Relaxed structures from a DFT study of interstitial H near the interface of amorphous HfO2 on amorphous InGaZn4O7

They can include metastable forms and reference structures, such as a clean host or a free molecule. Learned potentials proposed many of the starting structures, and made any amorphous part.

A periodic cell (Ga11HHf40In11O157Zn44, charge -1), relaxed in r2SCAN:
264
Lattice="11 0 0 0 11 0 0 0 26.5684" pbc="T T T"
H 1.249 9.581 0.102
O 4.3 8.641 0.203
O 10.924 7.079 0.519
O 2.905 6.542 0.702
In 1.482 2.443 0.852
O 6.738 8.976 0.923
O 9.717 9.466 0.887
Zn 7.331 7.122 1.101
Zn 0.4 10.569 1.131
O 6.171 5.551 1.312
Zn 5.937 1.795 1.404
O 1.293 4.421 1.483
In 8.021 10.508 1.538
Zn 2.831 8.453 1.571
O 5.17 10.992 1.555
Zn 4.424 6.065 1.952
O 10.912 1.489 2.056
Zn 10.166 7.904 2.157
Zn 3.401 0.076 2.322
O 7.838 1.432 2.283
O 1.872 9.915 2.339
O 2.687 1.882 2.485
O 5.463 3.218 2.6
Zn 5.569 9.158 2.554
O 8.94 4.094 2.677
Zn 6.966 4.369 2.674
Ga 9.353 2.323 2.759
O 8.43 7.223 2.774
O 4.304 7.793 2.936
Zn 1.495 5.142 3.222
O 3.476 5.409 3.608
O 0.144 6.495 3.633
O 7.118 9.966 3.575
Zn 1.04 1.801 3.713
In 3.786 3.226 3.74
O 10.259 9.143 3.927
In 9.082 5.688 4.111
O 4.137 10.546 4.13
Zn 5.912 0.264 4.41
Zn 8.244 8.657 4.419
O 9.98 1.861 4.521
O 1.754 3.502 4.456
O 7.123 4.882 4.615
Ga 3.682 7.018 4.622
Ga 0.436 7.943 4.75
O 2.241 8.278 4.689
Zn 10.174 10.924 4.697
O 5.078 2.063 5.043
O 1.314 0.29 5.106
Ga 2.759 10.001 5.129
Zn 6.409 3.366 5.467
O 8.309 7.189 5.664
O 5.08 7.356 5.768
Zn 1.083 4.666 5.926
O 10.083 4.951 5.858
Zn 9.6 3.057 6.091
Zn 6.574 6.138 6.1
O 8.954 10.419 6.126
O 2.408 6.049 6.299
O 6.072 10.852 6.413
Ga 1.222 1.346 6.644
O 0.116 7.924 6.565
O 7.808 2.433 6.748
Zn 5.381 9.002 6.737
Zn 4.706 1.282 6.763
O 0.483 2.982 6.939
O 5.386 4.494 6.878
O 3.325 9.51 6.889
Ga 7.746 0.516 6.957
In 9.502 6.573 7.315
O 2.889 1.155 7.419
Zn 10.242 9.558 7.359
Zn 3.752 5.29 7.49
Zn 2.034 7.667 7.516
O 0.165 0.282 7.723
O 7.656 5.535 7.967
O 6.377 8.36 8.349
In 6.622 3.649 8.407
O 5.27 2.017 8.501
Ga 2.684 10.462 8.459
Zn 0.67 3.886 8.721
O 10.702 5.563 8.729
O 9.434 8.394 8.749
O 7.75 0.285 8.769
O 3.533 6.902 8.843
O 1.501 9.071 8.84
O 2.629 4.148 8.894
Zn 3.35 2.359 9.192
Zn 4.653 8.374 9.445
Ga 0.262 0.932 9.45
Zn 5.769 0.549 9.628
In 6.741 6.474 9.587
O 4.218 10.264 9.593
O 2.063 0.777 9.839
O 10.686 2.602 9.809
In 7.735 9.351 9.793
O 5.365 4.902 10.024
In 10.978 8.95 10.303
Zn 8.286 1.363 10.432
O 7.382 3.126 10.402
In 3.308 5.52 10.444
O 10.134 10.884 10.4
Ga 10.286 5.926 10.454
O 8.435 6.135 10.863
O 6.061 8.002 10.856
O 4.088 2.111 11.033
O 0.547 7.11 11.07
O 6.919 10.989 11.1
Zn 5.583 3.366 11.353
O 8.952 8.872 11.494
In 3.331 10.994 11.52
Zn 8.415 4.285 11.621
O 10.412 4.559 11.71
Zn 10.761 2.637 11.769
O 1.588 9.794 11.912
O 2.283 4.607 12.061
O 3.717 6.897 12.092
Zn 2.072 7.958 12.167
Zn 9.415 10.63 12.249
O 9.08 1.604 12.296
Zn 2.736 2.678 12.371
Zn 8.297 7.396 12.53
Ga 5.169 7.961 12.569
O 4.712 9.751 12.575
O 1.016 1.824 12.949
Zn 6.376 10.794 12.944
Zn 0.558 5.458 13.053
O 5.128 4.026 13.153
O 3.7 0.947 13.447
O 6.552 7.039 13.407
O 8.159 4.11 13.537
Zn 3.464 5.128 13.613
Zn 1.041 10.871 13.672
O 6.523 1.631 13.776
O 1.387 7.12 13.764
Ga 8.256 2.28 13.863
O 9.547 6.663 13.852
O 10.204 9.972 13.88
Zn 6.462 5.101 13.957
Zn 10.736 8.12 14.324
O 7.159 9.599 14.278
O 2.932 3.216 14.365
O 10.913 4.262 14.602
Zn 4.07 10.273 14.589
Hf 4.784 2.254 14.669
O 4.516 8.214 14.699
O 2.176 9.729 14.857
Hf 1.123 2.697 14.972
O 9.303 1.527 15.175
Hf 9.254 5.25 15.302
O 3.083 5.761 15.437
Hf 2.577 7.723 15.404
Hf 8.741 10.321 15.38
Hf 6.507 7.854 15.521
O 0.965 0.857 15.575
O 7.24 5.895 15.589
O 4.744 0.7 16.003
O 5.059 3.775 16.031
O 0.641 7.942 16.137
O 8.463 8.341 16.099
O 8.16 3.748 16.189
O 7.523 0.459 16.543
O 10.241 9.991 16.638
O 1.815 3.322 16.791
Hf 1.3 10.275 16.847
O 5.358 6.58 16.994
O 5.865 9.116 17
Hf 3.353 4.662 17.143
O 9.787 6.012 17.064
Hf 8.709 2.079 17.21
O 2.907 8.791 17.157
Hf 6.578 4.715 17.354
Hf 10.113 7.997 17.474
Hf 5.818 0.087 17.659
O 10.216 3.516 18.034
O 1.911 0.708 18.06
Hf 4.465 7.938 18.171
O 10.124 1.033 18.287
O 7.21 2.859 18.307
O 2.958 6.27 18.337
Hf 0.874 2.314 18.503
O 4.863 4.286 18.494
O 0.383 9.334 18.614
O 7.664 5.802 18.69
O 8.744 8.659 18.902
O 7.438 0.292 19.011
O 4.703 9.893 18.962
O 5.051 1.508 19.196
O 2.277 3.834 19.194
Hf 9.542 5.124 19.156
O 0.177 6.753 19.211
Hf 9.297 10.616 19.551
O 5.611 7.433 19.823
Hf 4.149 3.263 20.092
Hf 1.766 5.682 20.098
Hf 7.167 2.007 20.314
Hf 7.636 7.728 20.312
O 8.607 3.64 20.359
Hf 1.057 8.862 20.393
O 0.6 2.03 20.5
O 2.359 10.382 20.535
Hf 4.32 10.999 20.546
O 10.899 4.675 20.722
O 2.656 7.586 20.687
O 8.935 1.133 20.836
O 8.907 6.396 20.938
O 10.816 10.394 21.007
O 5.858 3.427 21.105
O 3.305 1.705 21.175
O 3.535 5.016 21.181
O 8.312 9.52 21.251
O 6.112 0.529 21.437
Hf 9.974 2.762 21.557
Hf 4.67 7.371 21.662
Hf 1.55 0.769 21.854
O 4.624 9.449 21.893
O 10.897 7.986 21.98
O 6.653 8.034 22.182
O 1.343 5.909 22.297
Hf 10.16 5.919 22.481
O 5.765 5.891 22.603
O 7.805 2.538 22.659
Hf 9.828 9.873 22.802
Hf 6.478 10.077 22.77
O 10.802 1.195 22.933
O 1.518 9.751 22.903
O 1.709 3.276 22.967
Hf 6.504 4.072 22.981
O 10.249 3.965 23.18
Hf 2.937 4.709 23.159
O 3.539 7.119 23.31
Hf 1.538 7.72 23.339
O 8.243 5.497 23.477
O 8.218 10.886 23.541
O 4.592 3.493 23.634
O 2.352 1.004 23.766
O 8.805 8.263 23.755
Hf 7.073 7.098 24.103
O 5.657 0.567 24.23
O 10.971 6.789 24.413
Hf 0.499 2.5 24.498
O 5.941 8.874 24.542
Hf 7.716 1.512 24.65
O 10.704 9.718 24.673
Hf 3.993 1.891 24.87
Zn 9.089 4.161 24.893
O 2.459 5.652 24.921
O 7.132 3.576 24.971
Hf 1.729 10.428 24.984
O 9.486 2.12 25.088
O 2.259 8.439 25.067
O 5.566 6.126 25.253
Hf 3.862 7.184 25.49
O 2.377 2.96 25.591
Hf 9.86 8.127 25.626
O 10.925 4.145 25.716
O 3.581 0.055 25.815
O 8.176 7.054 25.904
O 0.764 0.982 26.001
Hf 5.471 10.193 26.107
O 7.227 0.396 26.31
Zn 5.858 4.407 26.262
O 5.08 2.602 26.385
Hf 1.086 5.603 26.439

A periodic cell (Ga11HHf40In11O157Zn44, charge -1), relaxed in r2SCAN:
264
Lattice="11 0 0 0 11 0 0 0 26.5684" pbc="T T T"
O 4.39 8.606 0.15
O 10.905 7.156 0.53
O 2.932 6.503 0.653
In 1.481 2.544 0.839
O 6.762 8.945 0.953
O 9.845 9.515 1.031
Zn 7.375 7.088 1.074
Zn 0.254 10.804 1.104
Zn 5.99 1.746 1.328
O 6.179 5.541 1.319
O 1.271 4.51 1.459
Zn 2.869 8.377 1.454
In 8.05 10.486 1.481
O 5.16 10.954 1.52
O 1.896 9.964 1.647
Zn 4.434 6.06 1.934
O 10.918 1.605 2.036
Zn 3.366 0.083 2.196
Zn 10.229 7.917 2.21
O 7.88 1.369 2.344
O 2.661 1.89 2.461
Zn 5.559 9.156 2.532
O 5.499 3.141 2.576
O 8.926 4.103 2.686
Zn 6.952 4.349 2.677
Ga 9.338 2.34 2.783
O 8.459 7.232 2.768
O 4.258 7.808 2.891
Zn 1.517 5.171 3.207
O 3.503 5.412 3.594
O 7.076 9.948 3.584
Zn 1.037 1.85 3.723
In 3.804 3.215 3.698
O 0.157 6.502 3.671
O 10.274 9.156 3.979
In 9.076 5.696 4.112
O 4.042 10.601 4.05
Zn 5.858 0.261 4.365
O 1.776 3.532 4.443
Zn 8.225 8.651 4.393
O 10.007 1.877 4.53
O 7.11 4.888 4.611
Ga 3.659 7.045 4.594
O 2.224 8.348 4.606
Zn 10.147 10.938 4.716
Ga 0.439 7.947 4.796
O 5.064 2.072 5.04
O 1.311 0.304 5.093
Ga 2.772 10.034 5.172
Zn 6.399 3.372 5.467
O 8.303 7.195 5.665
O 5.074 7.385 5.725
Zn 1.081 4.685 5.905
O 10.078 4.959 5.864
Zn 9.594 3.066 6.103
Zn 6.558 6.151 6.083
O 8.938 10.438 6.147
O 2.408 6.089 6.265
O 6.041 10.858 6.39
Ga 1.215 1.353 6.639
O 0.127 7.928 6.606
O 7.797 2.441 6.745
Zn 5.397 9.001 6.733
Zn 4.698 1.302 6.761
O 0.49 2.994 6.929
O 5.383 4.517 6.876
O 3.32 9.502 6.898
Ga 7.712 0.524 6.953
In 9.491 6.576 7.323
O 2.883 1.147 7.415
Zn 10.22 9.568 7.369
Zn 3.74 5.305 7.469
Zn 2.027 7.67 7.549
O 0.172 0.281 7.724
O 7.656 5.538 7.976
O 6.37 8.36 8.349
In 6.614 3.662 8.409
O 5.261 2.029 8.498
Ga 2.679 10.47 8.47
Zn 0.668 3.892 8.715
O 10.702 5.57 8.735
O 7.722 0.29 8.767
O 3.526 6.904 8.838
O 9.423 8.398 8.758
O 2.63 4.156 8.878
O 1.506 9.079 8.867
Zn 3.345 2.367 9.198
Zn 4.651 8.375 9.447
Ga 0.261 0.934 9.452
Zn 5.76 0.561 9.633
In 6.747 6.475 9.6
O 4.217 10.267 9.596
O 2.063 0.787 9.845
O 10.69 2.607 9.806
In 7.725 9.357 9.801
O 5.365 4.904 10.025
In 10.969 8.95 10.315
Zn 8.279 1.365 10.438
O 7.384 3.131 10.404
In 3.308 5.519 10.44
O 10.125 10.888 10.395
Ga 10.288 5.924 10.464
O 8.438 6.134 10.877
O 6.059 8.004 10.859
O 4.095 2.108 11.032
O 0.544 7.112 11.081
O 6.914 10.993 11.105
Zn 5.588 3.368 11.357
O 8.947 8.874 11.501
In 3.334 10.988 11.526
Zn 8.416 4.284 11.638
O 10.416 4.557 11.72
Zn 10.766 2.636 11.767
O 1.589 9.794 11.921
O 2.288 4.599 12.056
O 3.717 6.895 12.087
Zn 2.072 7.957 12.18
O 9.084 1.606 12.3
Zn 9.417 10.633 12.251
Zn 2.745 2.672 12.376
Zn 8.303 7.397 12.55
Ga 5.171 7.951 12.578
O 4.714 9.741 12.581
O 1.021 1.82 12.946
Zn 6.378 10.786 12.951
Zn 0.556 5.458 13.067
O 5.136 4.018 13.155
O 3.708 0.938 13.448
O 6.552 7.026 13.414
O 8.167 4.106 13.554
Zn 3.474 5.123 13.599
Zn 1.047 10.857 13.681
O 6.536 1.623 13.782
O 1.392 7.116 13.777
Ga 8.269 2.276 13.877
O 9.553 6.657 13.87
O 10.207 9.966 13.876
Zn 6.468 5.088 13.978
Zn 10.744 8.117 14.342
O 7.165 9.587 14.276
O 2.94 3.205 14.373
O 10.919 4.26 14.614
Zn 4.071 10.259 14.597
Hf 4.795 2.241 14.671
O 4.517 8.204 14.709
O 2.181 9.708 14.868
Hf 1.124 2.684 14.965
O 9.323 1.526 15.185
Hf 9.266 5.247 15.33
O 3.105 5.748 15.417
Hf 2.58 7.706 15.43
Hf 8.745 10.316 15.376
Hf 6.504 7.845 15.534
O 0.985 0.842 15.569
O 7.252 5.889 15.606
O 4.751 0.688 16.007
O 5.09 3.764 16.027
O 8.466 8.337 16.104
O 8.178 3.742 16.211
O 0.646 7.925 16.157
O 7.521 0.463 16.523
O 10.252 9.982 16.62
O 1.812 3.311 16.785
Hf 1.308 10.274 16.859
O 5.366 6.578 17.006
O 5.867 9.106 17.005
Hf 3.367 4.632 17.114
O 9.797 6.012 17.099
Hf 8.712 2.063 17.234
O 2.9 8.792 17.18
Hf 6.591 4.716 17.373
Hf 10.106 8.008 17.481
Hf 5.834 0.074 17.657
O 1.935 0.707 18.057
O 10.224 3.509 18.062
Hf 4.449 7.918 18.197
O 10.154 1.021 18.273
O 7.233 2.881 18.336
O 2.946 6.236 18.273
Hf 0.891 2.31 18.5
O 4.871 4.276 18.488
O 0.337 9.376 18.647
O 7.671 5.817 18.724
O 8.734 8.67 18.894
O 7.495 0.318 18.984
O 4.727 9.88 18.962
O 5.068 1.497 19.187
O 2.299 3.812 19.189
Hf 9.555 5.118 19.188
O 0.227 6.803 19.255
Hf 9.348 10.606 19.561
O 5.612 7.405 19.821
Hf 4.167 3.242 20.084
Hf 1.799 5.671 20.079
Hf 7.2 1.998 20.327
Hf 7.638 7.694 20.285
O 8.629 3.652 20.393
Hf 1.084 8.801 20.383
O 0.627 2.004 20.497
O 2.749 7.575 20.547
O 2.373 10.346 20.515
Hf 4.335 10.985 20.538
O 10.939 4.662 20.721
O 8.984 1.141 20.828
O 8.959 6.416 20.93
O 5.877 3.424 21.097
O 10.857 10.355 21.055
O 3.315 1.683 21.175
O 3.543 5.005 21.169
O 8.32 9.513 21.244
O 6.142 0.514 21.414
Hf 10.022 2.765 21.559
Hf 4.659 7.378 21.663
Hf 1.564 0.724 21.837
O 4.662 9.45 21.872
O 10.954 7.997 22.019
O 6.667 7.991 22.141
O 1.379 5.962 22.287
Hf 10.161 5.933 22.522
O 5.698 5.878 22.634
O 7.804 2.511 22.663
Hf 6.522 10.042 22.729
Hf 9.818 9.807 22.81
O 10.834 1.195 22.93
O 1.704 3.295 22.957
Hf 6.513 4.061 22.974
O 1.706 9.722 22.95
Hf 2.936 4.715 23.136
O 10.263 3.96 23.205
O 3.514 7.258 23.334
O 8.203 5.439 23.405
Hf 1.477 7.72 23.478
O 8.247 10.867 23.523
O 4.589 3.474 23.615
O 8.839 8.146 23.659
O 2.351 1.019 23.763
Hf 7.082 7.056 24.084
O 5.718 0.557 24.217
O 10.921 6.693 24.436
Hf 0.52 2.487 24.482
O 5.952 8.836 24.485
Hf 7.751 1.498 24.631
O 10.828 9.587 24.629
Hf 4.044 1.887 24.852
Zn 9.104 4.157 24.92
O 2.429 5.689 24.866
Hf 1.835 10.434 24.948
O 7.152 3.55 24.974
O 9.53 2.085 25.103
O 5.558 6.086 25.244
O 2.161 8.434 25.277
Hf 3.894 7.177 25.453
O 2.369 2.906 25.57
O 3.662 0.003 25.739
O 10.954 4.113 25.747
Hf 9.716 8.198 25.673
H 8.359 9.479 25.706
O 8.185 6.855 25.864
O 0.821 0.854 26.042
Hf 5.557 10.156 26.071
Zn 5.877 4.399 26.266
O 7.148 0.574 26.397
O 5.027 2.641 26.383
Hf 1.037 5.686 26.388

A periodic cell (Ga11HHf40In11O157Zn44, net moment 1 μB), relaxed in r2SCAN:
264
Lattice="11 0 0 0 11 0 0 0 26.5684" pbc="T T T"
O 4.407 8.621 0.133
O 2.957 6.492 0.643
O 10.947 7.108 0.551
In 1.496 2.536 0.827
O 9.728 9.477 0.834
O 6.797 8.991 0.909
Zn 0.137 10.812 1.041
Zn 7.331 7.117 1.093
O 6.165 5.559 1.299
Zn 5.883 1.811 1.425
Zn 2.853 8.381 1.417
O 1.323 4.496 1.463
O 1.847 9.976 1.471
O 5.159 10.991 1.512
In 8.015 10.537 1.591
Zn 4.411 6.011 1.95
O 10.861 1.669 1.977
Zn 3.315 0.064 2.147
Zn 10.163 7.913 2.173
O 7.76 1.498 2.28
O 2.615 1.862 2.475
Zn 5.535 9.158 2.468
O 5.368 3.268 2.565
O 8.879 4.161 2.649
Ga 9.279 2.399 2.742
Zn 6.901 4.385 2.689
O 8.409 7.247 2.773
O 4.244 7.813 2.846
H 9.744 10.945 2.871
Zn 1.474 5.167 3.22
O 3.45 5.434 3.612
O 7.031 9.957 3.575
Zn 0.964 1.847 3.704
In 3.722 3.216 3.743
O 0.109 6.473 3.662
O 10.23 9.064 3.951
O 3.966 10.582 4.002
In 9.034 5.703 4.125
Zn 5.767 0.227 4.377
O 1.71 3.525 4.445
Zn 8.156 8.631 4.398
O 9.936 1.915 4.49
O 7.075 4.881 4.618
Ga 3.649 7.079 4.557
O 2.191 8.341 4.565
Zn 10.021 10.931 4.573
Ga 0.423 7.893 4.801
O 5.021 2.058 5.021
O 1.228 0.288 5.06
Ga 2.707 10.037 5.156
Zn 6.353 3.363 5.469
O 8.255 7.193 5.67
O 5.048 7.391 5.701
Zn 1.026 4.676 5.927
O 10.029 4.96 5.871
Zn 9.542 3.068 6.104
Zn 6.514 6.139 6.101
O 8.924 10.46 6.086
O 2.334 6.079 6.299
O 6.008 10.849 6.374
Ga 1.155 1.331 6.617
O 0.085 7.927 6.596
O 7.751 2.435 6.731
Zn 5.348 8.993 6.744
Zn 4.659 1.297 6.756
Ga 7.683 0.518 6.928
O 0.431 2.975 6.921
O 5.337 4.506 6.869
O 3.288 9.507 6.867
In 9.45 6.577 7.331
Zn 10.179 9.575 7.334
O 2.834 1.139 7.376
Zn 3.692 5.291 7.467
Zn 1.976 7.637 7.575
O 0.135 0.264 7.721
O 7.612 5.533 7.967
O 6.34 8.349 8.34
In 6.571 3.657 8.412
O 5.224 2.019 8.487
Ga 2.655 10.464 8.45
O 7.704 0.277 8.739
Zn 0.636 3.882 8.709
O 10.677 5.567 8.729
O 9.393 8.404 8.734
O 3.506 6.893 8.842
O 2.596 4.145 8.88
O 1.491 9.068 8.859
Zn 3.313 2.359 9.196
Ga 0.244 0.929 9.443
Zn 4.626 8.367 9.449
Zn 5.745 0.553 9.616
In 6.724 6.466 9.605
O 4.197 10.262 9.575
O 2.048 0.784 9.825
O 10.667 2.598 9.806
In 7.701 9.351 9.791
O 5.346 4.89 10.022
In 10.944 8.944 10.295
Zn 8.275 1.358 10.417
O 7.369 3.121 10.395
In 3.292 5.509 10.441
O 10.107 10.883 10.384
Ga 10.277 5.916 10.464
O 8.425 6.124 10.871
O 6.046 8.004 10.853
O 4.079 2.103 11.027
O 0.532 7.113 11.07
O 6.904 10.993 11.085
Zn 5.578 3.355 11.358
O 8.935 8.869 11.488
In 3.328 10.989 11.515
Zn 8.409 4.271 11.629
O 10.411 4.553 11.719
Zn 10.764 2.631 11.768
O 1.585 9.801 11.916
O 2.283 4.597 12.065
O 3.709 6.894 12.086
Zn 2.063 7.961 12.162
Zn 9.413 10.627 12.24
O 9.079 1.602 12.288
Zn 2.744 2.67 12.384
Zn 8.299 7.39 12.54
Ga 5.162 7.953 12.575
O 4.711 9.746 12.574
Zn 6.379 10.786 12.935
O 1.018 1.827 12.958
Zn 0.562 5.455 13.06
O 5.14 4.018 13.154
O 3.71 0.946 13.446
O 6.548 7.027 13.41
O 8.175 4.108 13.553
Zn 3.48 5.129 13.599
Zn 1.048 10.868 13.678
O 6.538 1.621 13.773
O 1.392 7.121 13.768
Ga 8.27 2.277 13.861
O 9.552 6.666 13.868
O 10.21 9.974 13.869
Zn 6.477 5.088 13.973
Zn 10.748 8.125 14.322
O 7.168 9.591 14.27
O 2.949 3.214 14.38
O 10.932 4.273 14.622
Zn 4.077 10.27 14.589
Hf 4.802 2.243 14.667
O 4.521 8.212 14.706
O 2.186 9.727 14.87
Hf 1.135 2.696 14.974
O 9.321 1.53 15.174
Hf 9.28 5.261 15.331
O 3.112 5.761 15.423
Hf 2.582 7.718 15.412
Hf 8.746 10.327 15.363
Hf 6.51 7.847 15.52
O 0.985 0.859 15.588
O 7.264 5.896 15.602
O 4.761 0.693 16.007
O 5.105 3.771 16.025
O 0.648 7.943 16.148
O 8.471 8.347 16.104
O 8.2 3.758 16.219
O 7.532 0.468 16.526
O 10.251 10.001 16.616
O 1.837 3.316 16.798
Hf 1.313 10.279 16.855
O 5.379 6.572 17.005
O 5.874 9.107 16.998
Hf 3.39 4.637 17.108
O 9.818 6.026 17.11
Hf 8.732 2.067 17.217
O 2.905 8.777 17.179
Hf 6.604 4.716 17.367
Hf 10.102 8.031 17.458
Hf 5.844 0.074 17.653
O 1.948 0.697 18.073
O 10.252 3.515 18.056
Hf 4.47 7.925 18.184
O 10.159 1.031 18.284
O 7.245 2.865 18.323
O 2.973 6.228 18.304
Hf 0.911 2.305 18.505
O 4.888 4.269 18.49
O 0.338 9.385 18.637
O 7.688 5.811 18.73
O 8.752 8.663 18.909
O 7.5 0.291 18.991
O 4.732 9.88 18.96
O 5.09 1.49 19.198
O 2.316 3.798 19.213
Hf 9.57 5.109 19.175
O 0.278 6.831 19.304
Hf 9.362 10.603 19.557
O 5.636 7.416 19.823
Hf 4.189 3.228 20.079
Hf 1.843 5.669 20.075
Hf 7.209 1.985 20.306
Hf 7.661 7.685 20.288
O 8.65 3.634 20.371
Hf 1.072 8.771 20.368
O 0.63 1.992 20.508
Hf 4.355 10.968 20.55
O 2.755 7.567 20.601
O 2.394 10.31 20.557
O 10.947 4.668 20.732
O 8.985 1.118 20.837
O 8.979 6.398 20.931
O 10.878 10.34 21.045
O 5.899 3.412 21.099
O 3.334 1.667 21.179
O 3.576 5 21.183
O 8.347 9.513 21.277
O 6.164 0.516 21.422
Hf 10.012 2.738 21.561
Hf 4.689 7.37 21.66
Hf 1.583 0.715 21.834
O 4.711 9.438 21.881
O 10.956 7.981 22.055
O 6.708 7.979 22.154
O 1.409 5.939 22.306
Hf 10.222 5.892 22.461
O 5.745 5.876 22.634
O 7.861 2.531 22.662
Hf 6.594 10.034 22.706
Hf 9.885 9.865 22.84
O 10.839 1.149 22.94
O 1.734 3.251 22.94
Hf 6.546 4.061 22.963
O 1.642 9.721 23.002
Hf 2.957 4.674 23.134
O 10.304 3.938 23.198
O 8.279 5.482 23.435
O 3.571 7.295 23.354
Hf 1.539 7.71 23.457
O 4.628 3.475 23.617
O 8.283 10.883 23.551
O 2.362 0.994 23.78
O 8.836 8.263 23.774
Hf 7.11 7.071 24.085
O 5.733 0.592 24.227
Hf 0.542 2.469 24.477
O 10.964 6.716 24.474
O 6.053 8.886 24.5
Hf 7.764 1.505 24.648
O 10.782 9.671 24.726
Hf 4.068 1.878 24.837
O 2.469 5.682 24.848
Zn 9.142 4.141 24.894
O 7.182 3.573 24.966
Hf 1.841 10.431 25.001
O 9.55 2.097 25.103
O 5.598 6.111 25.243
O 2.148 8.412 25.284
Hf 3.92 7.172 25.46
O 2.405 2.918 25.563
Hf 9.848 8.096 25.637
O 10.994 4.107 25.735
O 3.669 0.023 25.755
O 8.184 6.999 25.903
O 0.82 0.885 26.046
Hf 5.573 10.19 26.056
O 7.301 0.388 26.313
Zn 5.907 4.4 26.255
O 5.103 2.604 26.369
Hf 1.097 5.652 26.391
